Relaxed surfaces of Tl2Rh2O7 (Fd-3m)

Miller indices refer to the conventional cell with roughly a = 10.1 Å. A slab's termination, or an adsorbate's site, needn't be the most stable one. Unless it was free, the lattice is the bulk crystal's, which may come from another functional.

A (111) slab (28 O, 8 Rh and 8 Tl atoms, net moment 5.7 μB), relaxed in RPBE with the first 18 atoms held:
44
Lattice="7.3341 0 0 -3.6671 6.3515 0 0 0 24.8795" pbc="T T F"
O 4.021 0.205 10.773
O 6.98 0.205 10.773
O 5.501 2.767 10.773
Rh 0 2.117 11.232
Rh 3.667 2.117 11.232
Tl -1.834 5.293 11.232
Rh 1.834 5.293 11.232
O 1.834 1.468 11.691
O 0.354 4.03 11.691
O 3.313 4.03 11.691
O -0.354 1.913 13.188
O 4.021 1.913 13.188
O 1.834 5.702 13.188
O -1.834 5.293 13.478
Tl 1.834 1.059 14.226
Rh 5.501 1.059 14.226
Tl 0 4.234 14.226
Tl 3.667 4.234 14.226
O 1.834 1.505 7.269
O 0.387 4.011 7.269
O 3.281 4.011 7.269
O 5.501 1.059 7.364
Rh 1.834 3.176 8.14
Tl 3.73 0.036 8.262
Tl 7.271 0.036 8.262
Tl 5.501 3.103 8.262
O -1.834 5.293 8.847
O 0.332 2.309 9.294
O 3.336 2.309 9.294
O 1.834 4.91 9.294
O 1.834 3.176 15.009
O 3.967 0.173 15.251
O 7.035 0.173 15.251
O 5.501 2.83 15.251
O 1.834 0.651 17.014
O -0.353 4.438 17.014
O 4.02 4.438 17.014
Rh 3.717 0.029 17.179
Rh 7.284 0.029 17.179
Rh 5.501 3.118 17.179
Tl 1.834 3.176 17.402
O -0.413 1.879 17.622
O 4.08 1.879 17.622
O 1.834 5.77 17.622

A (111) slab with O2H added as an adsorbate (1 H, 30 O, 8 Rh and 8 Tl atoms, net moment 4.6 μB), relaxed in RPBE with the first 22 atoms held:
47
Lattice="7.3341 0 0 -3.6671 6.3515 0 0 0 24.8795" pbc="T T F"
O -0.413 1.879 6.007
O 4.08 1.879 6.007
O 1.834 5.77 6.007
Tl 1.834 3.176 6.228
Rh 3.717 0.029 6.45
Rh 7.284 0.029 6.45
Rh 5.501 3.118 6.45
O 1.834 0.651 6.615
O -0.353 4.438 6.615
O 4.02 4.438 6.615
O 3.967 0.173 8.379
O 7.035 0.173 8.379
O 5.501 2.83 8.379
O 1.834 3.176 8.62
Tl 1.834 1.059 9.403
Rh 5.501 1.059 9.403
Tl 0 4.234 9.403
Tl 3.667 4.234 9.403
O -1.834 5.293 10.152
O -0.354 1.913 10.441
O 4.021 1.913 10.441
O 1.834 5.702 10.441
O 1.824 1.459 11.935
O 3.315 4.031 11.93
O 0.353 4.021 11.956
Rh -0.007 2.107 12.421
Rh 3.654 2.114 12.369
Rh 1.832 5.29 12.374
Tl -1.824 5.289 12.454
O 4.018 0.204 12.832
O 6.976 0.196 12.852
O 5.491 2.765 12.865
O 3.258 2.309 14.296
O 1.811 4.899 14.332
O 0.337 2.292 14.395
O -1.74 5.324 14.766
Tl 3.757 0.055 15.337
Tl 5.397 3.121 15.387
Rh 1.881 3.225 15.374
Tl 3.578 6.289 15.414
O 5.467 1.062 16.278
O 3.4 4.073 16.334
O 0.455 4.052 16.406
O 1.928 1.431 16.467
H 2.027 1.639 17.413
O 0.612 4.203 18.248
O 1.488 3.517 18.765
